Relaxed structures from a DFT study of an adlayer of EtCp on Ru(10-15)

They can include metastable forms and reference structures, such as a clean host or a free molecule. Learned potentials proposed many of the starting structures, and made any amorphous part.

A slab (C28H36Ru80), relaxed in rev-vdW-DF2 with the first 40 atoms held:
144
Lattice="12.5651 0 0 -1.1695 10.7792 0 0 0 27.5" pbc="T T F"
Ru 6.883 0.747 6
Ru 6.591 3.442 6
Ru 6.299 6.136 6
Ru 6.006 8.831 6
Ru 0.308 0.034 6.134
Ru 0.016 2.728 6.134
Ru -0.276 5.423 6.134
Ru -0.569 8.118 6.134
Ru 4.544 1.856 6.803
Ru 4.252 4.551 6.803
Ru 3.96 7.246 6.803
Ru 3.667 9.941 6.803
Ru 10.535 1.143 6.937
Ru 10.242 3.838 6.937
Ru 9.95 6.533 6.937
Ru 9.657 9.227 6.937
Ru 2.498 0.271 7.607
Ru 2.205 2.966 7.607
Ru 1.913 5.661 7.607
Ru 1.621 8.355 7.607
Ru 8.196 2.252 7.741
Ru 7.903 4.947 7.741
Ru 7.611 7.642 7.741
Ru 7.318 10.337 7.741
Ru 0.159 1.381 8.41
Ru -0.134 4.075 8.41
Ru -0.426 6.77 8.41
Ru -0.718 9.465 8.41
Ru 6.149 0.667 8.544
Ru 5.857 3.362 8.544
Ru 5.564 6.057 8.544
Ru 5.272 8.752 8.544
Ru 10.385 2.49 9.214
Ru 10.092 5.185 9.214
Ru 9.8 7.88 9.214
Ru 9.508 10.574 9.214
Ru 3.81 1.777 9.348
Ru 3.518 4.471 9.348
Ru 3.225 7.166 9.348
Ru 2.933 9.861 9.348
Ru 8.346 0.91 10.014
Ru 8.058 3.6 10.002
Ru 7.766 6.293 10.014
Ru 7.469 8.99 10.008
Ru 1.772 0.186 10.12
Ru 1.487 2.888 10.123
Ru 1.192 5.583 10.116
Ru 0.888 8.283 10.117
Ru 5.98 1.999 10.773
Ru 5.689 4.718 10.774
Ru 5.406 7.399 10.784
Ru 5.11 10.104 10.778
Ru 11.972 1.309 10.933
Ru 11.39 6.682 10.939
Ru 11.117 9.383 10.92
Ru 11.686 3.988 10.958
Ru 3.925 0.421 11.648
Ru 3.643 3.119 11.627
Ru 3.029 8.513 11.616
Ru 3.35 5.821 11.651
Ru 9.053 7.813 11.691
Ru 8.758 10.482 11.69
Ru 9.643 2.39 11.762
Ru 9.342 5.122 11.76
Ru 1.587 1.573 12.322
Ru 1.321 4.239 12.322
Ru 1.023 6.902 12.312
Ru 7.235 3.5 12.428
Ru 6.929 6.208 12.45
Ru 0.719 9.619 12.405
Ru 7.516 0.811 12.451
Ru 6.738 8.913 12.524
Ru 11.725 5.343 13.13
Ru 11.325 8.052 13.131
Ru 10.999 10.715 13.115
Ru 11.991 2.691 13.162
Ru 5.275 1.95 13.299
Ru 5.003 4.614 13.302
Ru 4.708 7.337 13.266
Ru 4.411 10.015 13.252
C 8.992 3.663 13.744
C 9.532 4.98 14.124
C 9.953 2.645 14.234
H 7.94 3.472 14.164
H 8.868 5.823 14.332
H 9.602 1.647 14.5
C 7.171 8.284 14.63
C 6.962 9.703 14.634
H 8.159 7.833 14.729
C 0.53 9.591 14.669
H 7.78 10.421 14.724
C 10.729 4.765 14.916
H 1.584 9.751 14.926
C 10.975 3.323 15.018
C -0.119 8.292 14.999
C -0.468 10.64 14.975
H 1.695 7.18 15.142
C 5.917 7.631 15.057
C 5.578 9.975 15.068
H 0.995 0.853 15.309
C 5.994 2.628 15.287
H 1.728 2.668 15.252
C 5.883 4.103 15.287
C 11.055 8.559 15.27
C 4.95 8.684 15.321
C 10.843 10.004 15.262
H 0.277 6.187 15.363
C 4.668 2.103 15.496
C 4.499 4.42 15.531
H 6.913 2.114 15.578
C 3.766 3.208 15.628
H 6.72 4.752 15.552
C 0.694 7.175 15.609
H 6.512 0.061 15.694
H 10.995 5.439 15.737
H 5.931 6.721 15.66
H 9.981 10.479 15.735
H 4.425 1.086 15.801
H 4.093 5.386 15.83
H 10.372 7.866 15.771
C 2.345 3.11 16.059
H 11.955 1.778 16.183
H 1.943 4.128 16.203
H 3.393 7.528 16.233
H 3.055 9.256 16.175
C 11.499 2.767 16.318
C 3.857 8.519 16.34
H -0.274 3.438 16.684
H 9.6 1.964 17.054
C 0.791 7.32 17.135
H 2.541 1.25 17.2
C 2.235 2.294 17.359
C 10.384 2.669 17.372
H 1.162 8.315 17.423
H 9.906 3.648 17.534
H 1.469 6.564 17.564
H -0.199 7.19 17.599
H 1.207 2.283 17.746
C 4.405 8.672 17.768
H 4.845 9.669 17.917
H 5.188 7.926 17.97
H 2.888 2.719 18.136
H 10.782 2.319 18.336
H 3.604 8.537 18.51

A slab (C28H36Ru80), relaxed in rev-vdW-DF2 with the first 40 atoms held:
144
Lattice="12.5651 0 0 -1.1695 10.7792 0 0 0 27.5" pbc="T T F"
Ru 6.883 0.747 6
Ru 6.591 3.442 6
Ru 6.299 6.136 6
Ru 6.006 8.831 6
Ru 0.308 0.034 6.134
Ru 0.016 2.728 6.134
Ru -0.276 5.423 6.134
Ru -0.569 8.118 6.134
Ru 4.544 1.856 6.803
Ru 4.252 4.551 6.803
Ru 3.96 7.246 6.803
Ru 3.667 9.941 6.803
Ru 10.535 1.143 6.937
Ru 10.242 3.838 6.937
Ru 9.95 6.533 6.937
Ru 9.657 9.227 6.937
Ru 2.498 0.271 7.607
Ru 2.205 2.966 7.607
Ru 1.913 5.661 7.607
Ru 1.621 8.355 7.607
Ru 8.196 2.252 7.741
Ru 7.903 4.947 7.741
Ru 7.611 7.642 7.741
Ru 7.318 10.337 7.741
Ru 0.159 1.381 8.41
Ru -0.134 4.075 8.41
Ru -0.426 6.77 8.41
Ru -0.718 9.465 8.41
Ru 6.149 0.667 8.544
Ru 5.857 3.362 8.544
Ru 5.564 6.057 8.544
Ru 5.272 8.752 8.544
Ru 10.385 2.49 9.214
Ru 10.092 5.185 9.214
Ru 9.8 7.88 9.214
Ru 9.508 10.574 9.214
Ru 3.81 1.777 9.348
Ru 3.518 4.471 9.348
Ru 3.225 7.166 9.348
Ru 2.933 9.861 9.348
Ru 8.347 0.905 10.015
Ru 8.05 3.602 10.013
Ru 7.757 6.293 10.009
Ru 7.468 8.989 10.013
Ru 1.774 0.194 10.13
Ru 1.481 2.881 10.129
Ru 1.183 5.584 10.13
Ru 0.9 8.267 10.129
Ru 6.009 2.017 10.762
Ru 5.709 4.696 10.752
Ru 5.415 7.412 10.784
Ru 5.122 10.094 10.773
Ru 11.694 3.998 10.926
Ru 11.107 9.387 10.935
Ru 11.969 1.309 10.963
Ru 11.387 6.699 10.963
Ru 3.934 0.425 11.61
Ru 3.635 3.107 11.648
Ru 3.319 5.825 11.627
Ru 9.619 2.406 11.716
Ru 9.344 5.108 11.69
Ru 9.047 7.792 11.694
Ru 3.066 8.516 11.672
Ru 8.739 10.498 11.708
Ru 1.58 1.524 12.331
Ru 1.324 4.229 12.311
Ru 0.995 6.916 12.339
Ru 0.747 9.615 12.308
Ru 7.573 0.822 12.45
Ru 7.26 3.484 12.463
Ru 6.983 6.203 12.496
Ru 6.662 8.933 12.461
Ru 11.583 5.301 13.122
Ru 11.043 10.698 13.12
Ru 11.882 2.667 13.175
Ru 4.923 4.638 13.21
Ru 11.315 8.056 13.183
Ru 5.285 1.931 13.28
Ru 4.726 7.336 13.288
Ru 4.404 10.056 13.317
C 7.314 6.477 14.639
C 6.971 5.083 14.728
H 7.725 4.29 14.786
H 8.338 6.82 14.759
H 8.77 8.608 14.885
H 9.548 2.703 14.967
C 10.512 3.209 14.973
C 10.667 4.666 14.993
C 6.122 7.244 15.049
C 9.815 8.885 14.969
H 8.725 0.773 15.145
C 10.253 10.26 15.052
H 2.271 4.098 15.164
C -0.492 4.932 15.215
C 5.603 4.953 15.198
H 9.836 5.331 15.228
H 1.668 8.836 15.189
C -0.872 10.224 15.183
H 10.741 0.279 15.33
C 6.127 1.741 15.326
C 11.761 2.617 15.349
C 0.182 3.642 15.318
C 10.896 8.014 15.303
C -0.471 8.805 15.269
C 4.339 0.281 15.367
C 6.645 0.384 15.374
C 4.69 1.67 15.378
C 5.072 6.308 15.356
H 7.186 9.866 15.426
H 2.15 10.691 15.419
H 1.9 2.411 15.503
H 6.192 8.229 15.507
C 4.362 10.265 15.494
H 0.923 0.242 15.588
H 3.999 2.474 15.613
H 6.743 2.592 15.612
C 8.073 0.103 15.731
H -0.067 5.828 15.66
H 10.799 7.012 15.707
H 1.005 7.3 15.659
H 11.93 1.637 15.777
C 1.6 3.443 15.75
H 5.266 4.135 15.838
C 0.869 8.382 15.798
H 4.404 9.266 15.922
H 3.442 7.554 16
H 3.113 5.833 16.059
C 3.895 6.584 16.25
C 8.335 0.291 17.234
C 1.771 3.699 17.256
C 1.031 8.75 17.281
H 0.906 9.831 17.441
H 9.388 0.078 17.474
H 8.113 1.321 17.55
H 1.485 4.728 17.522
H 2.817 3.547 17.567
C 4.301 6.558 17.732
H 2.027 8.472 17.656
H 1.139 3.014 17.841
H 6.534 10.392 17.828
H 0.276 8.233 17.894
H 4.767 5.595 17.993
H 5.031 7.352 17.954
H 3.429 6.7 18.386

A slab (C35H45Ru80), relaxed in rev-vdW-DF2 with the first 40 atoms held:
160
Lattice="12.5651 0 0 -1.1695 10.7792 0 0 0 27.5" pbc="T T F"
Ru 6.883 0.747 6
Ru 6.591 3.442 6
Ru 6.299 6.136 6
Ru 6.006 8.831 6
Ru 0.308 0.034 6.134
Ru 0.016 2.728 6.134
Ru -0.276 5.423 6.134
Ru -0.569 8.118 6.134
Ru 4.544 1.856 6.803
Ru 4.252 4.551 6.803
Ru 3.96 7.246 6.803
Ru 3.667 9.941 6.803
Ru 10.535 1.143 6.937
Ru 10.242 3.838 6.937
Ru 9.95 6.533 6.937
Ru 9.657 9.227 6.937
Ru 2.498 0.271 7.607
Ru 2.205 2.966 7.607
Ru 1.913 5.661 7.607
Ru 1.621 8.355 7.607
Ru 8.196 2.252 7.741
Ru 7.903 4.947 7.741
Ru 7.611 7.642 7.741
Ru 7.318 10.337 7.741
Ru 0.159 1.381 8.41
Ru -0.134 4.075 8.41
Ru -0.426 6.77 8.41
Ru -0.718 9.465 8.41
Ru 6.149 0.667 8.544
Ru 5.857 3.362 8.544
Ru 5.564 6.057 8.544
Ru 5.272 8.752 8.544
Ru 10.385 2.49 9.214
Ru 10.092 5.185 9.214
Ru 9.8 7.88 9.214
Ru 9.508 10.574 9.214
Ru 3.81 1.777 9.348
Ru 3.518 4.471 9.348
Ru 3.225 7.166 9.348
Ru 2.933 9.861 9.348
Ru 8.351 0.891 10.035
Ru 8.05 3.596 10.008
Ru 7.748 6.294 10.008
Ru 7.459 8.999 10.019
Ru 1.77 0.199 10.115
Ru 1.466 2.876 10.114
Ru 1.181 5.578 10.112
Ru 0.897 8.265 10.114
Ru 6.006 2.006 10.772
Ru 5.695 4.712 10.793
Ru 5.421 7.403 10.784
Ru 5.122 10.113 10.787
Ru 11.682 3.987 10.93
Ru 11.388 6.681 10.937
Ru 11.107 9.385 10.942
Ru 11.957 1.305 10.971
Ru 3.923 0.421 11.617
Ru 3.602 3.144 11.589
Ru 3.34 5.79 11.624
Ru 3.049 8.519 11.605
Ru 9.633 2.405 11.708
Ru 9.33 5.099 11.689
Ru 9.045 7.777 11.727
Ru 8.748 10.495 11.857
Ru 1.594 1.551 12.304
Ru 1.313 4.218 12.3
Ru 1.024 6.888 12.3
Ru 0.761 9.621 12.324
Ru 7.513 0.807 12.491
Ru 7.278 3.543 12.527
Ru 6.944 6.218 12.48
Ru 6.546 8.895 12.583
Ru 11.625 5.316 13.111
Ru 11.403 8.021 13.149
Ru 5.194 1.936 13.192
Ru 11.939 2.679 13.19
Ru 11.122 10.764 13.177
Ru 4.965 4.652 13.29
Ru 4.527 7.303 13.259
Ru 4.274 10.014 13.298
C 9.278 8.329 13.763
C 9.075 9.802 13.954
C 7.986 7.691 14.082
H 1.359 9.604 14.244
H 10.089 7.827 14.435
H 7.952 6.654 14.455
H 8.383 2.122 14.62
C 7.466 2.701 14.616
C 0.266 9.553 14.55
H 9.868 10.363 14.555
C 7.43 4.128 14.669
C 7.139 8.705 14.68
C 7.809 9.96 14.666
H 8.323 4.731 14.838
C 6.163 2.165 15.033
C 6.088 4.552 15.149
C -0.079 4.983 15.099
H 1.298 0.886 15.208
H 2.272 2.454 15.227
C 5.292 3.321 15.2
C 10.696 3.53 15.179
C 0.431 3.611 15.171
H 2.476 4.188 15.164
C 11.045 4.938 15.15
H 0.381 7.47 15.24
C -0.25 8.349 15.18
C -0.347 10.689 15.195
H 9.687 3.163 15.31
H 5.013 7.349 15.278
C 4.109 7.991 15.333
C 11.871 2.742 15.362
H 0.566 5.8 15.409
H 6.388 8.477 15.427
H 10.379 5.728 15.499
C 4.152 9.449 15.512
C 1.849 3.395 15.614
H 5.096 10.005 15.57
H 9.547 0.963 15.689
H 6.062 1.284 15.663
C 8.81 0.153 15.8
H 7.819 0.614 15.817
H 11.888 1.737 15.768
H 4.383 3.27 15.798
H 2.684 6.464 16.111
C 2.986 7.51 16.054
H 3.933 1.114 16.16
H 6.544 6.419 16.157
C 11.487 8.781 16.301
C 11.444 10.161 16.298
C 6.032 5.464 16.36
C 3.05 9.785 16.367
H 4.987 5.705 16.607
C 2.362 8.602 16.677
H 10.032 7.282 16.815
C 3.889 0.345 16.947
H 10.9 10.765 17.028
C 1.943 3.442 17.148
H 8.781 9.671 17.179
C 7.844 10.239 17.159
H 2.846 0.328 17.305
C 10.812 7.896 17.308
H 1.467 8.563 17.295
H 7.763 4.597 17.389
H -0.242 6.309 17.415
H 7.019 9.545 17.377
H 2.986 3.366 17.491
H 1.528 4.383 17.54
H 1.378 2.612 17.601
C 6.7 4.811 17.582
H 5.867 0.772 17.802
H 6.209 3.86 17.84
H 9.042 0.212 17.963
H 10.276 8.532 18.03
C 4.811 0.732 18.115
C 11.756 6.968 18.086
H 4.544 1.72 18.523
H 6.641 5.475 18.458
H -0.092 7.552 18.682
H 11.184 6.329 18.775
H 3.566 10.773 18.927

A slab (C35H45Ru80), relaxed in rev-vdW-DF2 with the first 40 atoms held:
160
Lattice="12.5651 0 0 -1.1695 10.7792 0 0 0 27.5" pbc="T T F"
Ru 6.883 0.747 6
Ru 6.591 3.442 6
Ru 6.299 6.136 6
Ru 6.006 8.831 6
Ru 0.308 0.034 6.134
Ru 0.016 2.728 6.134
Ru -0.276 5.423 6.134
Ru -0.569 8.118 6.134
Ru 4.544 1.856 6.803
Ru 4.252 4.551 6.803
Ru 3.96 7.246 6.803
Ru 3.667 9.941 6.803
Ru 10.535 1.143 6.937
Ru 10.242 3.838 6.937
Ru 9.95 6.533 6.937
Ru 9.657 9.227 6.937
Ru 2.498 0.271 7.607
Ru 2.205 2.966 7.607
Ru 1.913 5.661 7.607
Ru 1.621 8.355 7.607
Ru 8.196 2.252 7.741
Ru 7.903 4.947 7.741
Ru 7.611 7.642 7.741
Ru 7.318 10.337 7.741
Ru 0.159 1.381 8.41
Ru -0.134 4.075 8.41
Ru -0.426 6.77 8.41
Ru -0.718 9.465 8.41
Ru 6.149 0.667 8.544
Ru 5.857 3.362 8.544
Ru 5.564 6.057 8.544
Ru 5.272 8.752 8.544
Ru 10.385 2.49 9.214
Ru 10.092 5.185 9.214
Ru 9.8 7.88 9.214
Ru 9.508 10.574 9.214
Ru 3.81 1.777 9.348
Ru 3.518 4.471 9.348
Ru 3.225 7.166 9.348
Ru 2.933 9.861 9.348
Ru 8.338 0.897 10.019
Ru 8.047 3.602 10.015
Ru 7.755 6.301 10.024
Ru 7.465 8.992 10.03
Ru 1.781 0.198 10.113
Ru 1.477 2.891 10.12
Ru 1.192 5.583 10.124
Ru 0.9 8.267 10.116
Ru 6.005 2.012 10.776
Ru 5.702 4.706 10.775
Ru 5.425 7.405 10.786
Ru 5.12 10.11 10.786
Ru 11.966 1.296 10.945
Ru 11.686 4.006 10.943
Ru 11.086 9.381 10.935
Ru 11.384 6.679 10.968
Ru 3.621 3.122 11.589
Ru 3.356 5.795 11.643
Ru 3.059 8.525 11.63
Ru 3.959 0.43 11.652
Ru 9.611 2.399 11.706
Ru 9.342 5.091 11.683
Ru 8.75 10.515 11.718
Ru 9.022 7.8 11.776
Ru 1.58 1.56 12.298
Ru 1.324 4.244 12.299
Ru 1.011 6.875 12.322
Ru 0.719 9.676 12.322
Ru 7.525 0.821 12.483
Ru 7.25 3.488 12.455
Ru 6.915 6.198 12.525
Ru 6.643 8.912 12.557
Ru 11.927 2.667 13.125
Ru 11.409 8.06 13.13
Ru 11.031 10.74 13.146
Ru 11.635 5.311 13.186
Ru 5.251 1.941 13.294
Ru 4.967 4.607 13.303
Ru 4.59 7.326 13.267
Ru 4.358 10.001 13.312
H 9.477 7.888 13.605
C 8.263 7.774 13.843
H 8.551 5.616 14.358
C 0.832 9.846 14.472
H 9.193 3.592 14.58
C 7.99 6.527 14.562
H 8.13 9.886 14.589
C 0.388 8.457 14.691
C 7.803 8.852 14.71
H 1.865 10.123 14.688
C 10.242 3.725 14.832
H 1.116 7.659 14.836
H 3.068 1.794 15.003
C 3.942 2.446 15.01
C 3.853 3.908 15.042
C -0.279 10.701 14.952
C 11.142 2.635 15.085
H 2.906 4.443 15.084
C 10.884 4.971 15.176
H 5.536 7.599 15.233
H 1.07 0.923 15.339
H 10.827 1.621 15.306
C -0.124 3.225 15.266
C 4.497 7.977 15.341
C 11.628 8.48 15.267
C -0.29 4.678 15.386
C 11.231 9.869 15.441
H 8.218 1.598 15.532
C 5.25 2.08 15.502
C 5.132 4.406 15.507
H 10.354 5.856 15.525
H 5.096 10.126 15.55
H 1.556 5.755 15.587
C 4.26 9.408 15.59
H 0.752 2.723 15.67
C 5.977 3.276 15.761
H 5.549 1.116 15.889
H 5.342 5.391 15.916
C 7.539 6.887 15.865
H 11.173 7.692 15.869
H 7.923 4.115 16.049
C 7.436 8.274 15.973
H 10.547 0.058 16.074
C 3.559 7.253 16.131
C 0.666 5.511 16.186
H 3.483 6.174 16.194
H 0.195 6.474 16.422
C 8.038 2.002 16.545
C 7.286 3.328 16.478
C 10.198 10.224 16.478
C 3.2 9.482 16.557
H 3.61 0.731 16.716
H 7.346 6.186 16.676
C 2.777 8.167 16.834
H 9.718 9.287 16.794
H 9.008 2.129 17.048
H 7.466 1.25 17.108
C 7.074 9.015 17.23
H 7.455 10.046 17.16
H 1.704 3.935 17.315
H 5.977 9.107 17.307
C 2.632 10.63 17.341
H 12.394 1.131 17.432
H 7.071 3.675 17.509
C 1.102 4.838 17.497
H 1.956 7.926 17.512
C 11.973 0.15 17.698
H 1.649 10.313 17.731
H 0.227 4.546 18.099
H 1.716 5.526 18.097
H -0.955 10.324 18.139
H 5.678 0.606 18.186
C 4.69 0.261 18.527
H 11.204 0.312 18.47
H 8.68 8.221 18.498
C 7.587 8.356 18.515
H 7.131 7.367 18.665
H 4.227 1.08 19.099
H 3.682 10.19 19.207
H 7.332 8.971 19.391

A slab (C35H45Ru80), relaxed in rev-vdW-DF2 with the first 40 atoms held:
160
Lattice="12.5651 0 0 -1.1695 10.7792 0 0 0 27.5" pbc="T T F"
Ru 6.883 0.747 6
Ru 6.591 3.442 6
Ru 6.299 6.136 6
Ru 6.006 8.831 6
Ru 0.308 0.034 6.134
Ru 0.016 2.728 6.134
Ru -0.276 5.423 6.134
Ru -0.569 8.118 6.134
Ru 4.544 1.856 6.803
Ru 4.252 4.551 6.803
Ru 3.96 7.246 6.803
Ru 3.667 9.941 6.803
Ru 10.535 1.143 6.937
Ru 10.242 3.838 6.937
Ru 9.95 6.533 6.937
Ru 9.657 9.227 6.937
Ru 2.498 0.271 7.607
Ru 2.205 2.966 7.607
Ru 1.913 5.661 7.607
Ru 1.621 8.355 7.607
Ru 8.196 2.252 7.741
Ru 7.903 4.947 7.741
Ru 7.611 7.642 7.741
Ru 7.318 10.337 7.741
Ru 0.159 1.381 8.41
Ru -0.134 4.075 8.41
Ru -0.426 6.77 8.41
Ru -0.718 9.465 8.41
Ru 6.149 0.667 8.544
Ru 5.857 3.362 8.544
Ru 5.564 6.057 8.544
Ru 5.272 8.752 8.544
Ru 10.385 2.49 9.214
Ru 10.092 5.185 9.214
Ru 9.8 7.88 9.214
Ru 9.508 10.574 9.214
Ru 3.81 1.777 9.348
Ru 3.518 4.471 9.348
Ru 3.225 7.166 9.348
Ru 2.933 9.861 9.348
Ru 8.333 0.897 10.013
Ru 8.045 3.604 10.017
Ru 7.754 6.3 10.027
Ru 7.466 8.989 10.025
Ru 1.779 0.199 10.114
Ru 1.479 2.889 10.122
Ru 1.188 5.58 10.127
Ru 0.899 8.263 10.115
Ru 6.002 2.013 10.773
Ru 5.703 4.71 10.777
Ru 5.427 7.404 10.782
Ru 5.116 10.11 10.788
Ru 11.964 1.312 10.944
Ru 11.687 4.002 10.941
Ru 11.088 9.365 10.938
Ru 11.383 6.687 10.973
Ru 3.622 3.118 11.596
Ru 3.35 5.787 11.648
Ru 3.061 8.522 11.628
Ru 3.96 0.429 11.656
Ru 9.613 2.399 11.689
Ru 9.348 5.09 11.682
Ru 8.748 10.512 11.706
Ru 9.03 7.798 11.776
Ru 1.559 1.56 12.31
Ru 1.31 4.238 12.305
Ru 1.008 6.868 12.33
Ru 0.73 9.638 12.314
Ru 7.521 0.823 12.477
Ru 7.244 3.497 12.454
Ru 6.911 6.213 12.536
Ru 6.655 8.929 12.547
Ru 11.046 10.736 13.104
Ru 11.87 2.655 13.156
Ru 11.627 5.31 13.163
Ru 11.418 8.073 13.186
Ru 5.269 1.938 13.296
Ru 4.973 4.61 13.311
Ru 4.586 7.325 13.259
Ru 4.368 10.002 13.313
H 9.495 7.866 13.616
C 8.276 7.821 13.837
H 9.036 3.648 14.369
H 8.413 5.68 14.488
C 0.93 9.754 14.451
H 8.289 9.967 14.479
C 7.91 6.638 14.615
C 7.849 8.976 14.622
C 1.166 0.075 14.741
C 10.077 3.656 14.688
H 1.992 9.872 14.671
H 1.505 1.095 14.928
C 0.225 8.52 14.858
C 10.81 2.476 15.017
H 10.367 1.487 15.118
H 3.259 1.713 15.115
C 4.086 2.416 15.066
C 3.912 3.872 15.075
H 2.935 4.349 15.104
C 10.823 4.829 15.103
H 0.781 7.635 15.165
H 5.472 7.553 15.219
C 11.33 10.312 15.247
C 4.441 7.966 15.318
C 12.119 2.915 15.43
H 10.347 5.75 15.434
C 11.489 8.857 15.372
C 5.434 2.142 15.511
C -0.449 4.354 15.53
C 5.155 4.454 15.532
H 1.389 5.456 15.536
C 4.281 9.39 15.638
H 5.124 10.09 15.579
C 6.078 3.389 15.768
H 11.78 0.084 15.857
H 5.812 1.205 15.908
H 0.306 2.289 15.902
H 5.297 5.456 15.929
C 7.431 7.103 15.88
C 7.426 8.497 15.906
H 7.951 4.374 16.146
H 3.314 6.181 16.072
C 3.458 7.255 16.075
C 0.602 5.152 16.247
H 7.989 2.612 16.319
H 9.689 8.194 16.348
C 7.373 3.509 16.5
H 11.033 7.066 16.457
C 10.777 8.132 16.48
H 0.154 6.096 16.59
C 3.238 9.479 16.611
H 7.177 6.464 16.725
H 3.786 0.76 16.799
C 2.74 8.176 16.832
H 6.661 10.273 16.839
H 1.788 3.53 17.131
C 7.231 9.368 17.113
C 1.233 4.428 17.441
H 8.227 9.748 17.419
C 2.753 10.646 17.419
H 1.916 7.943 17.509
H 1.757 10.395 17.823
C 11.158 8.686 17.863
C 7.13 3.671 18.013
H 1.945 5.091 17.955
H 5.573 8.294 18.035
H -0.323 8.604 18.039
H 10.887 9.748 17.963
H 5.866 0.469 18.225
H 0.465 4.121 18.166
H 6.537 4.574 18.222
C 6.572 8.671 18.302
H 6.581 2.809 18.42
H 8.088 3.755 18.546
C 4.858 0.216 18.588
H 7.179 7.819 18.646
H 10.639 8.129 18.658
H 6.462 9.362 19.149
H 4.474 1.08 19.151
H 3.789 10.146 19.279

A slab (C35H45Ru80), relaxed in rev-vdW-DF2 with the first 40 atoms held:
160
Lattice="12.5651 0 0 -1.1695 10.7792 0 0 0 27.5" pbc="T T F"
Ru 6.883 0.747 6
Ru 6.591 3.442 6
Ru 6.299 6.136 6
Ru 6.006 8.831 6
Ru 0.308 0.034 6.134
Ru 0.016 2.728 6.134
Ru -0.276 5.423 6.134
Ru -0.569 8.118 6.134
Ru 4.544 1.856 6.803
Ru 4.252 4.551 6.803
Ru 3.96 7.246 6.803
Ru 3.667 9.941 6.803
Ru 10.535 1.143 6.937
Ru 10.242 3.838 6.937
Ru 9.95 6.533 6.937
Ru 9.657 9.227 6.937
Ru 2.498 0.271 7.607
Ru 2.205 2.966 7.607
Ru 1.913 5.661 7.607
Ru 1.621 8.355 7.607
Ru 8.196 2.252 7.741
Ru 7.903 4.947 7.741
Ru 7.611 7.642 7.741
Ru 7.318 10.337 7.741
Ru 0.159 1.381 8.41
Ru -0.134 4.075 8.41
Ru -0.426 6.77 8.41
Ru -0.718 9.465 8.41
Ru 6.149 0.667 8.544
Ru 5.857 3.362 8.544
Ru 5.564 6.057 8.544
Ru 5.272 8.752 8.544
Ru 10.385 2.49 9.214
Ru 10.092 5.185 9.214
Ru 9.8 7.88 9.214
Ru 9.508 10.574 9.214
Ru 3.81 1.777 9.348
Ru 3.518 4.471 9.348
Ru 3.225 7.166 9.348
Ru 2.933 9.861 9.348
Ru 8.338 0.897 10.019
Ru 8.046 3.602 10.015
Ru 7.755 6.301 10.025
Ru 7.465 8.992 10.03
Ru 1.781 0.199 10.111
Ru 1.477 2.891 10.12
Ru 1.192 5.583 10.124
Ru 0.9 8.266 10.115
Ru 6.005 2.012 10.776
Ru 5.702 4.707 10.776
Ru 5.426 7.405 10.785
Ru 5.121 10.11 10.788
Ru 11.966 1.295 10.945
Ru 11.686 4.005 10.943
Ru 11.085 9.382 10.935
Ru 11.383 6.679 10.966
Ru 3.622 3.121 11.589
Ru 3.356 5.794 11.643
Ru 3.059 8.524 11.629
Ru 3.959 0.431 11.652
Ru 9.611 2.399 11.705
Ru 9.342 5.091 11.684
Ru 8.751 10.515 11.717
Ru 9.022 7.8 11.777
Ru 1.58 1.56 12.298
Ru 1.324 4.243 12.3
Ru 1.009 6.874 12.323
Ru 0.72 9.674 12.316
Ru 7.525 0.822 12.483
Ru 7.25 3.489 12.456
Ru 6.914 6.201 12.529
Ru 6.645 8.914 12.558
Ru 11.922 2.666 13.124
Ru 11.409 8.06 13.127
Ru 11.038 10.74 13.148
Ru 11.63 5.309 13.185
Ru 5.253 1.94 13.296
Ru 4.965 4.607 13.305
Ru 4.589 7.326 13.266
Ru 4.359 10.001 13.31
H 9.48 7.891 13.611
C 8.269 7.791 13.851
H 8.527 5.633 14.383
C 0.853 9.833 14.46
H 9.17 3.595 14.564
C 7.974 6.553 14.573
H 8.142 9.91 14.575
C 0.397 8.448 14.68
C 7.808 8.879 14.705
H 1.889 10.101 14.673
C 10.219 3.723 14.82
H 1.118 7.643 14.825
C -0.248 10.698 14.941
H 3.085 1.775 15.011
C 3.951 2.436 15.013
C 3.846 3.898 15.039
C 11.113 2.628 15.075
H 2.892 4.42 15.074
C 10.865 4.965 15.169
H 5.508 7.59 15.241
H 1.112 0.92 15.323
H 10.79 1.615 15.291
C -0.151 3.212 15.268
C 4.466 7.969 15.335
C 11.641 8.484 15.261
C -0.312 4.665 15.388
C 11.257 9.877 15.438
C 5.263 2.088 15.509
C 5.116 4.412 15.511
H 10.339 5.854 15.517
H 5.06 10.124 15.534
H 8.206 1.609 15.596
H 1.536 5.734 15.587
C 4.238 9.396 15.604
H 0.719 2.705 15.677
C 5.973 3.293 15.772
H 5.572 1.128 15.901
H 5.31 5.4 15.922
C 7.505 6.925 15.868
H 11.183 7.7 15.867
H 7.913 4.149 16.043
C 7.415 8.313 15.968
H 10.552 0.016 16.09
C 3.514 7.243 16.111
C 0.646 5.495 16.188
H 3.432 6.164 16.162
H 0.178 6.46 16.42
C 7.281 3.37 16.491
C 10.243 10.237 16.491
C 8.04 2.051 16.596
C 3.181 9.47 16.567
H 3.614 0.724 16.726
H 7.277 6.231 16.675
C 2.742 8.154 16.825
H 9.816 9.291 16.857
H 6.406 9.92 16.953
H 9.018 2.2 17.076
H 7.483 1.32 17.198
C 7.056 9.073 17.214
H 1.678 3.917 17.319
H 12.391 1.22 17.355
C 2.623 10.621 17.352
H 7.061 3.743 17.513
C 1.08 4.823 17.5
H 1.917 7.913 17.498
H 7.969 9.538 17.629
C 12.018 0.234 17.667
H 1.635 10.316 17.738
H 5.452 7.788 17.951
H 0.205 4.537 18.104
H 1.699 5.51 18.097
H -0.875 10.458 18.11
H 5.677 0.567 18.203
C 6.388 8.241 18.308
C 4.681 0.243 18.541
H 11.263 0.395 18.451
H 7.05 7.435 18.661
H 4.23 1.074 19.104
H 6.148 8.873 19.176
H 3.654 10.173 19.226
